BaGa2S2Se2 (Cccm)

This crystal was derived from BaAl2S2Se2 (Cccm; itself a constructed crystal) by replacing Al by Ga.

How was it computed?
r2SCAN: meta-GGA DFT (our DFT code), gave the structure
HSE06: hybrid DFT (our DFT code), at the r2SCAN geometry

Computing times, on virtual CPUs of a shared AMD EPYC server
Method | k-points | One run
r2SCAN (our DFT code) | 5×5×2 | 94 s on 1 CPU
SCAN (VASP) | 5×5×2 | not given
PBEsol0 (VASP) | 3×3×1 | not given
HSE06 (our DFT code) | 3×3×1 | 64 s on 1 CPU
One run is the wall time to compute the 14-atom cell from scratch, at fixed geometry with those k-points, plus any analysis of its bands, orbitals and charges, which differs between methods.

The formation energy's elemental references include the S8 molecule. For the thermal conductivity, force constants were fitted to randomly displaced supercells, with k-meshes of their own, for the phonons' Boltzmann equation with three-phonon, four-phonon and isotope scattering. The crystal is perfect, ordered and at its 0 K volume, and conduction and scattering by electrons are left out. With r2SCAN or PBEsol, half of about 90 measured crystals came within a fifth and nine in ten within a factor of 2, not counting the softest and most anharmonic, for which no value is given. Heat that tunnels between modes is added, by Wigner's formula. A random alloy can conduct several times less than an ordered one, and tens of times less if its masses differ widely. A learned potential lacks long-range dipole forces, and is typically 10 to 25% from DFT.

Where are the atoms?
The crystal is orthorhombic (Cccm). Its primitive cell in extended XYZ format, in Å:
14
Lattice="3.0895 -5.6406 0 3.0895 5.6406 0 0 0 11.1699" pbc="T T T"
Ga 3.128 -2.705 0
Ga 3.051 2.705 0
Ga 3.128 2.705 5.585
Ga 3.051 -2.705 5.585
S 1.442 1.089 0
S 4.737 -1.089 0
S 1.442 -1.089 5.585
S 4.737 1.089 5.585
Se 1.545 2.82 3.76
Se 1.545 2.82 7.41
Se 1.545 -2.82 1.825
Se 1.545 -2.82 9.344
Ba 0 0 2.792
Ba 0 0 8.377

What does the calculation predict?
Band gap (eV): r2SCAN gives 2.56, HSE06 gives 3.20
Formation energy (eV/atom): r2SCAN gives −1.351
Volume per atom (Å³): r2SCAN gives 27.81
Mean lattice thermal conductivity at 300 K (W/(m K)): r2SCAN gives 2.73

In r2SCAN the gap is indirect; the valence edge is mainly Se p and S p.

What is known of its stability?
At 0 K, r2SCAN finds no imaginary vibration at the zone centre.